Relaxed structures: Fm-3m Ag(111) on F-43m AlSb(111)B

9 cells of Ag(111) on 4 of AlSb(111)B, with [1-10] along [10-1]; the film is strained by +0.7% and +0.7% in the plane and −0.3% along its normal. The learned potential PET-MAD placed the film on the substrate, for up to three pairs of terminations. DFT then relaxed up to 6 Å on each side of the interface, with the rest of the substrate held and the rest of the film rigid, and the same atoms of each slab alone.

The interface (Ag45Al28Sb28), relaxed in r2SCAN+rVV10:
101
Lattice="8.7189 0 0 4.3594 7.5508 0 0 0 50.4" pbc="T T F"
Sb 10.893 6.286 7.574
Al 10.906 4.044 9.269
Al 8.959 7.416 9.27
Al 12.836 7.406 9.26
Sb 2.177 1.254 9.794
Al 6.551 3.777 10.201
Sb 6.549 1.226 10.49
Sb 4.338 5.048 10.492
Sb 8.759 5.053 10.494
Al 2.179 1.258 12.759
Al 6.539 1.267 13.127
Al 4.367 5.029 13.129
Al 8.71 5.029 13.131
Sb 4.359 2.517 13.909
Sb 8.719 2.517 13.909
Sb 6.539 6.292 13.909
Sb 10.899 6.292 13.909
Al 4.359 2.517 16.579
Al 8.719 2.517 16.579
Al 6.539 6.292 16.579
Al 10.899 6.292 16.579
Sb 0 0 17.469
Sb 4.359 0 17.469
Sb 2.18 3.775 17.469
Sb 6.539 3.775 17.469
Al 0 0 20.138
Al 4.359 0 20.138
Al 2.18 3.775 20.138
Al 6.539 3.775 20.138
Sb 2.18 1.258 21.028
Sb 6.539 1.258 21.028
Sb 4.359 5.034 21.028
Sb 8.719 5.034 21.028
Al 2.18 1.258 23.698
Al 6.539 1.258 23.698
Al 4.359 5.034 23.698
Al 8.719 5.034 23.698
Sb 4.359 2.517 24.588
Sb 8.719 2.517 24.588
Sb 6.539 6.292 24.588
Sb 10.899 6.292 24.588
Al 4.309 2.487 27.222
Al 8.755 2.49 27.23
Al 6.535 6.336 27.23
Al 10.9 6.292 27.381
Sb 6.53 3.77 27.898
Sb 4.301 0.027 28.233
Sb 2.175 3.708 28.232
Sb 0.057 0.032 28.271
Al 6.533 3.774 30.513
Al 0.359 0.205 31.017
Al 3.988 0.217 30.973
Al 2.183 3.336 30.972
Sb 6.532 1.206 31.179
Sb 4.306 5.052 31.177
Sb 8.761 5.054 31.196
Ag 2.177 1.25 32.581
Ag 6.544 3.77 33.366
Ag 5.007 1.24 33.512
Ag 8.06 1.258 33.515
Ag 3.586 3.704 33.51
Ag 9.472 3.711 33.529
Ag 5.127 6.339 33.514
Ag 7.956 6.335 33.53
Ag 10.887 6.277 33.465
Ag 0.773 0.436 35.773
Ag 3.622 0.432 35.794
Ag 6.547 0.403 35.803
Ag 2.194 2.906 35.792
Ag 5.119 2.945 35.802
Ag 7.993 2.939 35.811
Ag 6.55 5.437 35.811
Ag 3.631 5.454 35.802
Ag 9.473 5.459 35.81
Ag 3.663 2.105 38.124
Ag 6.57 2.105 38.124
Ag 9.476 2.105 38.124
Ag 5.116 4.622 38.124
Ag 8.023 4.622 38.124
Ag 10.929 4.622 38.124
Ag 6.57 7.138 38.124
Ag 9.476 7.138 38.124
Ag 12.382 7.138 38.124
Ag 2.211 1.262 40.463
Ag 5.118 1.262 40.463
Ag 8.024 1.262 40.463
Ag 3.664 3.779 40.463
Ag 6.571 3.779 40.463
Ag 9.477 3.779 40.463
Ag 5.118 6.296 40.463
Ag 8.024 6.296 40.463
Ag 10.93 6.296 40.463
Ag 0.758 0.426 42.81
Ag 3.665 0.426 42.81
Ag 6.571 0.426 42.81
Ag 2.211 2.943 42.81
Ag 5.118 2.943 42.81
Ag 8.024 2.943 42.81
Ag 3.665 5.459 42.81
Ag 6.571 5.459 42.81
Ag 9.477 5.459 42.81

The strained slab of Fm-3m Ag(111) alone (Ag45), relaxed in r2SCAN+rVV10:
45
Lattice="8.7189 0 0 4.3594 7.5508 0 0 0 22.4" pbc="T T F"
Ag 2.171 1.243 6.519
Ag 5.076 1.245 6.518
Ag 7.983 1.247 6.517
Ag 3.625 3.76 6.517
Ag 6.531 3.766 6.516
Ag 9.44 3.76 6.515
Ag 5.076 6.28 6.516
Ag 7.984 6.275 6.516
Ag 10.89 6.279 6.516
Ag 0.723 0.403 8.868
Ag 3.628 0.402 8.866
Ag 6.535 0.402 8.864
Ag 2.175 2.921 8.866
Ag 5.083 2.918 8.864
Ag 7.989 2.922 8.863
Ag 3.629 5.436 8.864
Ag 6.534 5.437 8.865
Ag 9.44 5.439 8.863
Ag 3.629 2.079 11.199
Ag 6.535 2.079 11.199
Ag 9.441 2.079 11.199
Ag 5.082 4.595 11.199
Ag 7.988 4.595 11.199
Ag 10.895 4.595 11.199
Ag 6.535 7.112 11.199
Ag 9.441 7.112 11.199
Ag 12.348 7.112 11.199
Ag 2.177 1.236 13.538
Ag 5.083 1.236 13.538
Ag 7.989 1.236 13.538
Ag 3.63 3.753 13.538
Ag 6.536 3.753 13.538
Ag 9.443 3.753 13.538
Ag 5.083 6.27 13.538
Ag 7.99 6.27 13.538
Ag 10.896 6.27 13.538
Ag 0.724 0.4 15.885
Ag 3.63 0.4 15.885
Ag 6.537 0.4 15.885
Ag 2.177 2.917 15.885
Ag 5.083 2.917 15.885
Ag 7.99 2.917 15.885
Ag 3.63 5.433 15.885
Ag 6.537 5.433 15.885
Ag 9.443 5.433 15.885
